Relaxed structures from a DFT study of GaEt3 adsorbed on bare β-Ga2O3(010)

They can include metastable forms and reference structures, such as a clean host or a free molecule. Learned potentials proposed many of the starting structures, and made any amorphous part.

A slab (C6Ga49H15O72), relaxed in r2SCAN+rVV10 with the first 40 atoms held:
142
Lattice="11.595 0 0 -2.9132 11.8541 0 0 0 29" pbc="T T F"
O 1.456 0.069 5.014
O 7.253 0.069 5.014
O 1.499 3.641 5.036
O 7.296 3.641 5.036
O 4.134 3.983 5
O 9.931 3.983 5
O -1.263 7.878 5.001
O 4.535 7.878 5.001
O 1.372 8.219 5.035
O 7.17 8.219 5.035
O 1.415 11.791 5.014
O 7.213 11.791 5.014
Ga 1.415 1.8 5.404
Ga 7.213 1.8 5.404
Ga -0.049 4.481 5.366
Ga 5.748 4.481 5.366
Ga 2.92 7.38 5.366
Ga 8.718 7.38 5.366
Ga 1.456 10.06 5.404
Ga 7.253 10.06 5.404
Ga 4.34 0.983 6.488
Ga 10.137 0.983 6.488
Ga 3.006 4.064 6.47
Ga 8.803 4.064 6.47
Ga -0.135 7.796 6.471
Ga 5.663 7.796 6.471
Ga -1.469 10.877 6.488
Ga 4.329 10.877 6.488
O 0.099 5.854 6.574
O 5.896 5.854 6.574
O 2.772 6.006 6.574
O 8.57 6.006 6.574
O 0.068 2.008 6.723
O 5.866 2.008 6.723
O 2.818 2.07 6.684
O 8.616 2.07 6.684
O 0.053 9.79 6.684
O 5.85 9.79 6.684
O 2.803 9.852 6.723
O 8.6 9.852 6.723
O 1.493 0.002 8.089
O 4.295 0.014 8.099
O 10.086 0.008 8.089
O 1.556 3.875 8.129
O 7.365 3.875 8.127
O 4.186 4.065 8.053
O 9.989 4.072 8.06
O -1.316 7.787 8.059
O 4.485 7.787 8.051
O 1.31 7.98 8.124
O 7.111 7.983 8.122
O 4.374 11.844 8.109
Ga 1.322 1.906 8.246
Ga 7.125 1.897 8.235
Ga 0.011 4.929 8.198
Ga 5.807 4.91 8.187
Ga 2.865 6.944 8.192
Ga 8.66 6.939 8.194
Ga 1.544 9.958 8.245
Ga 7.342 9.954 8.248
Ga 3.003 4.022 9.541
Ga 8.81 4.033 9.55
Ga -0.131 7.846 9.548
Ga 5.669 7.834 9.54
Ga 4.319 1.019 9.617
Ga 10.113 1.007 9.604
Ga -1.444 10.845 9.6
Ga 4.354 10.841 9.647
O 0.138 1.855 9.744
O 5.928 1.892 9.731
O 2.763 2.053 9.675
O 8.563 2.065 9.668
O 0.028 5.936 9.714
O 2.816 5.923 9.695
O 5.854 5.926 9.688
O 8.642 5.935 9.711
O 0.105 9.8 9.656
O 5.907 9.805 9.67
O 2.74 9.979 9.726
O 8.526 10.007 9.742
O 4.414 7.88 11.037
O 1.498 3.859 11.114
O 4.262 3.949 11.055
O 7.286 3.87 11.139
O 10.048 3.93 11.089
O -1.379 7.959 11.085
O 1.382 7.997 11.123
O 7.164 7.993 11.102
O 4.26 0.05 11.219
O 10.011 0.075 11.224
O -1.335 11.776 11.227
O 4.413 11.822 11.23
Ga 1.318 1.866 11.328
Ga 7.12 1.892 11.265
Ga -0.016 4.953 11.314
Ga 5.775 4.982 11.297
Ga 2.889 6.887 11.303
Ga 8.688 6.927 11.307
Ga 1.65 9.961 11.336
Ga 7.337 9.981 11.335
Ga 10.177 1.443 12.425
Ga 2.922 4.123 12.368
Ga 8.698 4.153 12.408
Ga -0.024 7.729 12.396
Ga 5.734 7.746 12.37
Ga -1.482 10.371 12.405
Ga 4.302 1.294 12.545
O 2.825 2.291 12.736
O 8.615 2.287 12.713
O 5.851 9.566 12.72
Ga 4.37 10.62 12.671
O 0.191 1.941 12.809
O 5.943 1.937 12.797
O 2.876 5.848 12.786
O 8.687 5.888 12.783
O 0.007 5.999 12.787
O 5.804 6.013 12.785
O 0.07 9.559 12.795
O 2.756 9.932 12.798
O 8.488 9.925 12.797
H 7.668 0.468 13.504
H 1.41 11.73 13.901
H 7.146 4.267 14.258
C 7.569 0.157 14.556
H 2.862 0.337 14.828
Ga 6.47 1.901 14.752
H 6.597 10.998 14.81
H 3.93 11.217 14.77
C 3.952 0.276 14.888
H 9.528 0.896 15.098
C 7.365 3.62 15.124
H 4.005 2.421 15.197
H 8.451 3.48 15.174
C 6.019 11.836 15.21
C 4.62 1.545 15.43
H 1.295 11.247 15.479
H 5.792 4.533 16.32
H 5.912 11.68 16.284
C 6.869 4.355 16.371
H 4.635 1.49 16.521
H 7.354 5.327 16.486
H 7.063 3.779 17.279

A slab (C6Ga49H15O72), relaxed in r2SCAN+rVV10 with the first 40 atoms held:
142
Lattice="11.595 0 0 -2.9132 11.8541 0 0 0 29" pbc="T T F"
O 1.456 0.069 5.014
O 7.253 0.069 5.014
O 1.499 3.641 5.036
O 7.296 3.641 5.036
O 4.134 3.983 5
O 9.931 3.983 5
O -1.263 7.878 5.001
O 4.535 7.878 5.001
O 1.372 8.219 5.035
O 7.17 8.219 5.035
O 1.415 11.791 5.014
O 7.213 11.791 5.014
Ga 1.415 1.8 5.404
Ga 7.213 1.8 5.404
Ga -0.049 4.481 5.366
Ga 5.748 4.481 5.366
Ga 2.92 7.38 5.366
Ga 8.718 7.38 5.366
Ga 1.456 10.06 5.404
Ga 7.253 10.06 5.404
Ga 4.34 0.983 6.488
Ga 10.137 0.983 6.488
Ga 3.006 4.064 6.47
Ga 8.803 4.064 6.47
Ga -0.135 7.796 6.471
Ga 5.663 7.796 6.471
Ga -1.469 10.877 6.488
Ga 4.329 10.877 6.488
O 0.099 5.854 6.574
O 5.896 5.854 6.574
O 2.772 6.006 6.574
O 8.57 6.006 6.574
O 0.068 2.008 6.723
O 5.866 2.008 6.723
O 2.818 2.07 6.684
O 8.616 2.07 6.684
O 0.053 9.79 6.684
O 5.85 9.79 6.684
O 2.803 9.852 6.723
O 8.6 9.852 6.723
O 9.999 4.073 8.049
O 4.484 7.777 8.047
O 1.492 0.008 8.086
O 4.295 0.008 8.088
O 10.085 0.02 8.099
O 1.556 3.873 8.133
O 7.371 3.871 8.119
O 4.19 4.058 8.051
O -1.316 7.785 8.055
O 1.317 7.979 8.131
O 7.107 7.986 8.117
O 4.371 11.834 8.134
Ga 1.321 1.906 8.245
Ga 7.127 1.884 8.231
Ga 0.016 4.936 8.198
Ga 5.811 4.903 8.18
Ga 2.867 6.934 8.197
Ga 8.657 6.947 8.189
Ga 1.551 9.954 8.255
Ga 7.334 9.964 8.251
Ga 3.011 4.004 9.538
Ga 8.813 4.043 9.521
Ga 5.671 7.831 9.532
Ga -0.135 7.864 9.544
Ga 4.325 1.017 9.591
Ga 10.109 1.006 9.628
O 0.09 9.802 9.635
Ga -1.45 10.85 9.595
O 0.134 1.853 9.74
O 5.925 1.904 9.73
O 2.772 2.053 9.675
O 8.563 2.073 9.672
O 2.807 5.899 9.697
O 5.849 5.913 9.681
O 8.645 5.94 9.705
O 0.034 5.951 9.711
O 5.902 9.807 9.665
O 2.743 9.998 9.739
O 8.519 10.014 9.746
Ga 4.361 10.86 9.714
O 10.055 3.944 11.045
O 4.405 7.847 11.002
O 1.474 3.839 11.128
O 4.253 3.929 11.084
O 7.276 3.877 11.135
O -1.378 7.968 11.094
O 1.393 8.008 11.13
O 7.156 7.971 11.082
O 4.274 0.053 11.207
O 10.002 0.067 11.237
Ga 7.16 1.902 11.242
O -1.333 11.787 11.23
O 7.314 0.012 11.287
Ga 1.228 1.861 11.346
Ga -0.019 4.966 11.303
Ga 5.764 4.994 11.296
Ga 2.883 6.879 11.298
Ga 8.684 6.932 11.303
Ga 7.301 9.964 11.337
Ga 1.743 9.955 11.386
Ga 4.252 1.35 12.442
Ga 2.885 4.128 12.37
Ga 8.73 4.149 12.352
Ga -0.011 7.738 12.394
Ga 5.701 7.773 12.354
Ga -1.472 10.345 12.372
Ga 10.104 1.327 12.553
O 5.836 9.578 12.642
O 8.578 2.308 12.739
O 0.116 1.943 12.82
O 5.892 2.012 12.781
O 2.794 2.305 12.809
O 2.859 5.85 12.791
O 8.685 5.874 12.774
O 0.001 6.004 12.783
O 5.788 6.031 12.784
O 0.086 9.563 12.808
O 2.845 9.939 12.81
O 8.496 9.917 12.782
Ga 4.413 10.803 12.894
H 1.437 11.827 13.942
H 7.111 11.323 14.01
H 7.3 4.681 14.353
Ga 6.197 2.438 14.572
C 5.008 11.594 14.62
C 9.42 0.047 14.731
H 9.612 1.129 14.677
C 4.267 0.192 15.031
H 7.335 0.593 14.998
C 7.356 3.899 15.122
H 8.391 3.547 15.176
H 4.757 10.786 15.316
H 0.324 11.8 15.297
H 3.85 2.29 15.374
H 2.01 11.267 15.423
C 4.68 1.584 15.501
H 6.94 11.626 15.698
H 5.889 4.875 16.405
C 6.91 4.494 16.46
H 4.887 1.561 16.573
H 7.553 5.331 16.741
H 6.949 3.761 17.269

A slab (C6Ga49H15O72), relaxed in r2SCAN+rVV10 with the first 40 atoms held:
142
Lattice="11.595 0 0 -2.9132 11.8541 0 0 0 29" pbc="T T F"
O 1.456 0.069 5.014
O 7.253 0.069 5.014
O 1.499 3.641 5.036
O 7.296 3.641 5.036
O 4.134 3.983 5
O 9.931 3.983 5
O -1.263 7.878 5.001
O 4.535 7.878 5.001
O 1.372 8.219 5.035
O 7.17 8.219 5.035
O 1.415 11.791 5.014
O 7.213 11.791 5.014
Ga 1.415 1.8 5.404
Ga 7.213 1.8 5.404
Ga -0.049 4.481 5.366
Ga 5.748 4.481 5.366
Ga 2.92 7.38 5.366
Ga 8.718 7.38 5.366
Ga 1.456 10.06 5.404
Ga 7.253 10.06 5.404
Ga 4.34 0.983 6.488
Ga 10.137 0.983 6.488
Ga 3.006 4.064 6.47
Ga 8.803 4.064 6.47
Ga -0.135 7.796 6.471
Ga 5.663 7.796 6.471
Ga -1.469 10.877 6.488
Ga 4.329 10.877 6.488
O 0.099 5.854 6.574
O 5.896 5.854 6.574
O 2.772 6.006 6.574
O 8.57 6.006 6.574
O 0.068 2.008 6.723
O 5.866 2.008 6.723
O 2.818 2.07 6.684
O 8.616 2.07 6.684
O 0.053 9.79 6.684
O 5.85 9.79 6.684
O 2.803 9.852 6.723
O 8.6 9.852 6.723
O 4.188 4.078 8.041
O 4.295 0.021 8.116
O 7.284 0.001 8.092
O 10.072 0.026 8.102
O 1.567 3.873 8.115
O 7.368 3.875 8.136
O 9.986 4.056 8.076
O -1.308 7.772 8.066
O 4.506 7.79 8.052
O 1.31 7.974 8.11
O 7.148 7.996 8.14
O -1.424 11.844 8.1
Ga 7.124 1.9 8.196
Ga 0.017 4.911 8.193
Ga 5.805 4.914 8.186
Ga 8.674 6.913 8.208
Ga 2.878 6.957 8.184
Ga 1.536 9.967 8.241
Ga 1.322 1.899 8.253
Ga 7.353 9.972 8.261
Ga 3.013 4.039 9.537
Ga -0.097 7.818 9.541
Ga 5.7 7.859 9.536
Ga 10.137 0.997 9.638
O 5.872 1.921 9.642
Ga 8.807 4.002 9.564
Ga -1.421 10.849 9.633
Ga 4.345 10.821 9.598
Ga 4.284 0.981 9.685
O 2.766 2.052 9.665
O 8.54 2.053 9.697
O 0.01 5.887 9.726
O 2.836 5.945 9.683
O 5.929 5.949 9.671
O 8.679 5.901 9.74
O 0.12 9.798 9.653
O 5.91 9.829 9.658
O 2.749 9.948 9.707
O 0.152 1.868 9.757
O 8.5 10.113 9.784
O 4.332 4.003 10.988
O 4.457 7.876 11.039
O -1.35 7.955 11.037
Ga 6.973 1.87 11.122
O 1.583 3.885 11.082
O 1.388 7.964 11.093
O 7.202 8.053 11.085
O 7.342 3.839 11.19
O 10.084 3.794 11.195
O -1.275 11.793 11.238
O 4.426 11.823 11.185
O 4.355 0.038 11.277
O 10.003 0.243 11.344
Ga 1.461 1.881 11.335
Ga 0.045 4.903 11.324
Ga 5.828 5.009 11.273
Ga 2.917 6.887 11.305
Ga 8.708 6.989 11.281
Ga 1.626 9.954 11.323
Ga 7.4 10.076 11.405
Ga 5.794 7.763 12.349
Ga 10.252 1.797 12.352
Ga 3.039 4.095 12.357
Ga -0.026 7.713 12.364
Ga 8.722 4.279 12.454
Ga -1.403 10.505 12.547
Ga 4.369 10.546 12.528
O 2.982 2.283 12.624
O 5.901 9.594 12.71
O 2.813 9.789 12.733
O 6.054 1.893 12.752
O 0.317 2.032 12.797
O 2.94 5.827 12.773
O 0.005 5.981 12.771
O 5.895 6.03 12.766
O 8.718 6 12.792
O 0.101 9.533 12.759
O 8.568 9.947 12.824
Ga 4.359 1.047 12.888
O 8.803 2.58 13.222
H 5.453 11.846 13.704
H 1.801 0.192 13.889
H 4.973 4.292 14.242
Ga 7.217 2.032 14.28
H 1.397 10.892 14.399
H 3.815 11.44 14.433
C 3.937 0.053 14.529
C 7.682 0.126 14.566
C 2.429 0.057 14.8
H 7.256 4.428 15.112
C 5.171 3.882 15.236
H -0.824 11.026 15.343
H 4.457 0.489 15.387
H 2.108 0.941 15.355
H 4.527 3.013 15.396
C 6.659 3.55 15.385
H 5.765 10.417 15.722
C 5.489 11.47 15.811
H 4.861 4.654 15.945
H 9.318 0.181 15.987
H 6.907 3.329 16.427
H 4.854 11.582 16.691

A slab (C6Ga49H15O72), relaxed in r2SCAN+rVV10 with the first 40 atoms held:
142
Lattice="11.595 0 0 -2.9132 11.8541 0 0 0 29" pbc="T T F"
O 1.456 0.069 5.014
O 7.253 0.069 5.014
O 1.499 3.641 5.036
O 7.296 3.641 5.036
O 4.134 3.983 5
O 9.931 3.983 5
O -1.263 7.878 5.001
O 4.535 7.878 5.001
O 1.372 8.219 5.035
O 7.17 8.219 5.035
O 1.415 11.791 5.014
O 7.213 11.791 5.014
Ga 1.415 1.8 5.404
Ga 7.213 1.8 5.404
Ga -0.049 4.481 5.366
Ga 5.748 4.481 5.366
Ga 2.92 7.38 5.366
Ga 8.718 7.38 5.366
Ga 1.456 10.06 5.404
Ga 7.253 10.06 5.404
Ga 4.34 0.983 6.488
Ga 10.137 0.983 6.488
Ga 3.006 4.064 6.47
Ga 8.803 4.064 6.47
Ga -0.135 7.796 6.471
Ga 5.663 7.796 6.471
Ga -1.469 10.877 6.488
Ga 4.329 10.877 6.488
O 0.099 5.854 6.574
O 5.896 5.854 6.574
O 2.772 6.006 6.574
O 8.57 6.006 6.574
O 0.068 2.008 6.723
O 5.866 2.008 6.723
O 2.818 2.07 6.684
O 8.616 2.07 6.684
O 0.053 9.79 6.684
O 5.85 9.79 6.684
O 2.803 9.852 6.723
O 8.6 9.852 6.723
O 4.189 4.078 8.041
O 4.295 0.021 8.116
O 7.285 0.001 8.092
O 10.072 0.026 8.102
O 1.567 3.873 8.115
O 7.368 3.875 8.135
O 9.986 4.056 8.076
O -1.308 7.772 8.066
O 4.507 7.79 8.052
O 1.31 7.974 8.11
O 7.148 7.996 8.14
O -1.424 11.844 8.1
Ga 7.125 1.9 8.195
Ga 0.017 4.911 8.193
Ga 5.805 4.914 8.186
Ga 8.674 6.913 8.207
Ga 2.878 6.957 8.184
Ga 1.536 9.967 8.241
Ga 1.323 1.899 8.253
Ga 7.353 9.972 8.261
Ga 3.013 4.038 9.537
Ga -0.097 7.819 9.541
Ga 5.701 7.859 9.536
Ga 10.137 0.997 9.639
O 5.873 1.921 9.641
Ga 8.808 4.003 9.564
Ga -1.42 10.849 9.633
Ga 4.346 10.821 9.597
Ga 4.285 0.981 9.684
O 2.766 2.051 9.665
O 8.541 2.053 9.696
O 0.011 5.887 9.725
O 2.836 5.945 9.683
O 5.93 5.949 9.67
O 8.68 5.902 9.739
O 0.12 9.798 9.653
O 5.911 9.829 9.658
O 2.749 9.948 9.706
O 0.153 1.868 9.757
O 8.501 10.113 9.784
O 4.332 4.003 10.988
O 4.458 7.876 11.038
O -1.349 7.956 11.037
Ga 6.975 1.87 11.121
O 1.584 3.885 11.081
O 1.389 7.964 11.093
O 7.203 8.053 11.084
O 7.344 3.84 11.189
O 10.085 3.795 11.194
O -1.275 11.792 11.239
O 4.427 11.823 11.184
O 4.355 0.038 11.276
O 10.004 0.243 11.344
Ga 1.462 1.88 11.336
Ga 0.046 4.902 11.323
Ga 5.829 5.008 11.273
Ga 2.918 6.887 11.305
Ga 8.709 6.989 11.281
Ga 1.628 9.954 11.322
Ga 7.4 10.076 11.404
Ga 5.795 7.762 12.349
Ga 10.253 1.796 12.353
Ga 3.04 4.095 12.356
Ga -0.025 7.713 12.364
Ga 8.723 4.279 12.453
Ga -1.403 10.501 12.543
Ga 4.37 10.546 12.527
O 2.983 2.283 12.623
O 5.902 9.594 12.709
O 2.814 9.789 12.733
O 6.056 1.894 12.75
O 0.318 2.033 12.797
O 2.941 5.827 12.772
O 0.006 5.981 12.771
O 5.896 6.03 12.765
O 8.72 6.001 12.792
O 0.103 9.532 12.761
O 8.568 9.945 12.823
Ga 4.361 1.048 12.887
O 8.805 2.58 13.221
H 5.458 11.843 13.705
H 1.803 0.17 13.908
H 4.976 4.292 14.236
Ga 7.218 2.031 14.279
H 1.393 10.892 14.399
H 3.816 11.441 14.428
C 3.944 0.057 14.531
C 7.684 0.125 14.565
C 2.44 0.078 14.817
H 7.257 4.426 15.115
C 5.171 3.881 15.231
H 2.129 0.988 15.335
H 4.477 0.488 15.384
H 4.526 3.012 15.388
C 6.658 3.548 15.384
H -0.811 11.072 15.399
H 5.759 10.415 15.725
C 5.484 11.467 15.812
H 4.859 4.652 15.939
H 9.313 0.177 15.994
H 6.902 3.325 16.427
H 4.844 11.58 16.689

A slab (C6Ga49H15O72), relaxed in r2SCAN+rVV10 with the first 40 atoms held:
142
Lattice="11.595 0 0 -2.9132 11.8541 0 0 0 29" pbc="T T F"
O 1.456 0.069 5.014
O 7.253 0.069 5.014
O 1.499 3.641 5.036
O 7.296 3.641 5.036
O 4.134 3.983 5
O 9.931 3.983 5
O -1.263 7.878 5.001
O 4.535 7.878 5.001
O 1.372 8.219 5.035
O 7.17 8.219 5.035
O 1.415 11.791 5.014
O 7.213 11.791 5.014
Ga 1.415 1.8 5.404
Ga 7.213 1.8 5.404
Ga -0.049 4.481 5.366
Ga 5.748 4.481 5.366
Ga 2.92 7.38 5.366
Ga 8.718 7.38 5.366
Ga 1.456 10.06 5.404
Ga 7.253 10.06 5.404
Ga 4.34 0.983 6.488
Ga 10.137 0.983 6.488
Ga 3.006 4.064 6.47
Ga 8.803 4.064 6.47
Ga -0.135 7.796 6.471
Ga 5.663 7.796 6.471
Ga -1.469 10.877 6.488
Ga 4.329 10.877 6.488
O 0.099 5.854 6.574
O 5.896 5.854 6.574
O 2.772 6.006 6.574
O 8.57 6.006 6.574
O 0.068 2.008 6.723
O 5.866 2.008 6.723
O 2.818 2.07 6.684
O 8.616 2.07 6.684
O 0.053 9.79 6.684
O 5.85 9.79 6.684
O 2.803 9.852 6.723
O 8.6 9.852 6.723
O 9.965 4.073 8.047
O -1.319 7.784 8.041
O 4.298 0.007 8.093
O 10.092 0.013 8.109
O 1.559 3.884 8.119
O 7.329 3.87 8.131
O 4.184 4.093 8.063
O 4.465 7.798 8.066
O 1.305 7.986 8.118
O 7.091 7.983 8.133
O -1.419 11.843 8.114
O 4.39 11.833 8.101
Ga -0.004 4.905 8.185
Ga 5.799 4.943 8.207
Ga 2.845 6.932 8.197
Ga 8.657 6.95 8.187
Ga 7.34 9.966 8.193
Ga 1.33 1.895 8.252
Ga 7.116 1.891 8.253
Ga 1.552 9.957 8.252
Ga 2.986 4.023 9.543
Ga 8.771 4.012 9.528
Ga -0.146 7.83 9.534
Ga 5.634 7.846 9.549
Ga 4.297 1.016 9.613
Ga 10.104 1.032 9.64
O 2.767 2.072 9.635
O 8.612 9.93 9.627
Ga 4.339 10.842 9.625
O 0.116 1.89 9.723
O 8.547 2.04 9.656
O 0.049 5.928 9.679
O 8.542 5.919 9.675
O 2.857 5.951 9.73
O 5.795 5.954 9.739
O 0.11 9.809 9.67
O 5.925 9.787 9.683
Ga -1.405 10.888 9.682
O 5.952 1.791 9.762
O 2.721 9.994 9.759
O 10.029 3.993 11.009
O -1.452 7.851 11.001
O 7.269 3.831 11.096
O 1.453 3.87 11.125
O 4.225 3.906 11.071
O 1.314 7.984 11.087
Ga 7.512 9.962 11.102
O 4.161 0.081 11.231
O 4.403 8.03 11.159
O 7.171 8.03 11.222
O 7.105 11.828 11.191
Ga 5.762 4.9 11.307
Ga -0.045 4.993 11.299
Ga 8.658 6.82 11.299
Ga 2.848 6.952 11.323
Ga 1.431 9.986 11.334
O 4.451 11.687 11.293
O -1.462 11.832 11.275
Ga 7.085 1.827 11.364
Ga 1.153 1.903 11.375
Ga 8.722 4.042 12.342
Ga -0.141 7.77 12.348
Ga 2.871 4.149 12.374
Ga 5.747 7.657 12.434
Ga 4.205 10.264 12.417
Ga 4.273 1.433 12.473
O 8.587 2.21 12.644
O -0.088 9.583 12.625
Ga 10.048 1.073 12.7
O -0.016 1.948 12.784
O 5.911 1.913 12.803
O 2.746 2.33 12.786
O 8.617 5.777 12.778
O 2.868 5.881 12.778
O 5.767 5.932 12.792
O -0.045 6.042 12.775
O 2.578 9.843 12.807
O 8.445 10.026 12.757
Ga -1.427 10.857 12.891
O 5.711 9.445 13.113
Ga 7.203 10.179 14.132
H 4.002 0.12 14.187
H 7.381 0.541 14.176
H 1.508 0.938 14.51
H 7.625 7.162 14.566
C -1.078 11.757 14.599
C 9.483 0.276 14.716
H 9.729 1.35 14.706
C 7.98 0.135 14.998
C 0.395 11.656 14.99
H 6.013 7.499 15.222
H 0.707 10.628 15.175
H 4.774 10.95 15.181
C 7.086 7.595 15.415
H -1.683 11.286 15.382
H 10.083 0.02 15.603
C 7.483 9.046 15.696
H 3.553 0.416 15.86
H 7.687 0.702 15.885
H 8.542 9.11 15.964
H 7.3 6.947 16.269
H 6.921 9.45 16.544
